Relaxed structures: Fm-3m CsF(100) on I4/mmm Ba2ZrO4(001)

1 cell of CsF(100) on 1 of Ba2ZrO4(001), with [01-1] along [010]; the film is strained by −0.6% and −0.6% in the plane and +0.5% along its normal. The learned potential PET-MAD placed the film on the substrate, for up to three pairs of terminations. DFT then relaxed up to 6 Å on each side of the interface, with the rest of the substrate held and the rest of the film rigid, and the same atoms of each slab alone.

The interface (6 Ba, 7 Cs, 7 F, 12 O and 3 Zr atoms), relaxed in r2SCAN+rVV10:
35
Lattice="4.1816 0 0 0 4.1816 0 0 0 51.84" pbc="T T F"
O 4.17 0.004 6.672
Ba 2.094 2.093 6.79
Zr 4.179 0.002 8.736
O 4.175 2.093 8.742
O 2.086 4.179 8.74
Ba 2.088 2.091 10.745
O 4.176 0.008 10.887
O 2.091 2.091 13.35
Ba 0 0 13.486
O 2.091 0 15.468
O 0 2.091 15.468
Zr 2.091 2.091 15.468
Ba 0 0 17.451
O 2.091 2.091 17.587
O 0.004 0 20.064
Ba 2.091 2.088 20.197
O 0.002 2.089 22.197
Zr 0.002 4.18 22.195
O 2.093 4.178 22.197
Ba 2.092 2.087 24.17
O 0.004 0.001 24.284
F 2.092 2.082 26.887
Cs 0.002 4.171 27.138
Cs 2.08 2.086 30.101
F 4.167 4.179 30.184
F 2.083 2.08 33.12
Cs 4.174 4.171 33.12
Cs 2.083 2.08 36.112
F 4.174 4.171 36.112
F 2.083 2.08 39.103
Cs 4.174 4.171 39.103
Cs 2.09 2.088 42.102
F 4.173 4.18 42.173
F 2.078 2.081 45.012
Cs 4.171 4.173 45.127

The strained slab of Fm-3m CsF(100) alone (7 Cs and 7 F atoms), relaxed in r2SCAN+rVV10:
14
Lattice="4.1816 0 0 0 4.1816 0 0 0 32" pbc="T T F"
Cs 4.175 4.178 6.977
F 2.082 2.087 7.098
F 4.168 0.004 9.942
Cs 2.08 2.091 10.021
F 2.083 2.078 13.015
Cs 4.174 4.169 13.015
Cs 2.083 2.078 16.007
F 4.174 4.169 16.007
F 2.083 2.078 18.998
Cs 4.174 4.169 18.998
Cs 2.09 2.086 21.997
F 4.174 4.177 22.068
F 2.079 2.078 24.907
Cs 4.172 4.17 25.023
